Relaxed structures: In0.125Al0.875N/Al0.1875Ga0.8125N on AlN(0001)

Each layer is strained to the substrate's lattice, and an alloy is one quasirandom cell.

A superlattice of the two layers (Al25Ga20In3N48), relaxed in r2SCAN:
96
Lattice="6.204 0 0 -3.102 5.3728 0 0 0 30.958" pbc="T T T"
N 0 1.649 0.632
N -1.676 4.548 0.623
N 1.675 4.548 0.623
N 3.102 1.792 0.715
Al 1.541 0.89 1.303
Al 4.663 0.89 1.303
In 0 3.584 1.348
Al 3.102 3.594 1.302
N 1.544 0.895 3.218
N 4.66 0.895 3.218
N 3.102 3.592 3.205
N 0 3.584 3.454
Al 3.102 1.798 3.823
Al 0 1.772 3.904
Al -1.576 4.49 3.89
Al 1.576 4.49 3.89
N 3.102 1.806 5.713
N 0 1.785 5.798
N -1.573 4.487 5.765
N 1.573 4.487 5.765
Al 0 3.608 6.347
Al 1.573 0.899 6.361
Al 4.631 0.899 6.361
Al 3.102 3.579 6.388
N 1.681 0.846 8.22
N 4.523 0.846 8.22
N 0 3.727 8.234
N 3.102 3.576 8.292
Al 3.102 1.788 8.934
Al -1.557 4.5 8.886
Al 1.557 4.5 8.886
In 0 1.787 8.967
N -1.671 4.565 10.775
N 1.671 4.565 10.775
N 3.102 1.794 10.878
N 0 1.669 11.057
Al 3.102 3.604 11.479
Al 1.567 0.883 11.554
Al 4.637 0.883 11.554
In 0 3.648 11.598
N 3.102 3.582 13.414
N 1.567 0.87 13.463
N 4.637 0.87 13.463
N 0 3.58 13.694
Al 0 1.752 14.093
Al 3.102 1.79 14.074
Al -1.575 4.474 14.136
Al 1.575 4.474 14.136
N 0 1.763 15.974
N 3.102 1.828 15.973
N -1.601 4.453 16.014
N 1.601 4.453 16.014
Ga 0 3.568 16.636
Ga 1.555 0.89 16.661
Ga 4.649 0.89 16.661
Al 3.102 3.569 16.667
N 1.554 0.89 18.603
N 4.651 0.89 18.603
N 0 3.573 18.591
N 3.102 3.57 18.555
Ga 0 1.784 19.27
Ga 3.102 1.789 19.271
Ga -1.555 4.466 19.26
Ga 1.555 4.466 19.26
N 0 1.784 21.215
N 3.102 1.786 21.213
N -1.552 4.475 21.212
N 1.552 4.475 21.212
Ga 1.551 0.892 21.894
Ga 4.653 0.892 21.894
Ga 0 3.577 21.882
Ga 3.102 3.577 21.883
N 0 3.543 23.831
N 3.102 3.542 23.825
N 1.552 0.929 23.854
N 4.652 0.929 23.854
Al 0 1.788 24.463
Al 3.102 1.79 24.465
Ga -1.552 4.472 24.485
Ga 1.552 4.472 24.485
N 0 1.794 26.348
N 3.102 1.832 26.353
N -1.583 4.456 26.432
N 1.583 4.457 26.432
Ga 1.557 0.907 27.039
Ga 4.646 0.907 27.039
Al 3.102 3.569 27.045
Ga 0 3.575 27.076
N 3.102 3.566 28.931
N 1.561 0.905 28.982
N 4.643 0.905 28.982
N 0 3.579 29.032
Ga -1.575 4.485 29.646
Ga 1.575 4.485 29.646
Ga 0 1.771 29.662
Ga 3.102 1.798 29.689
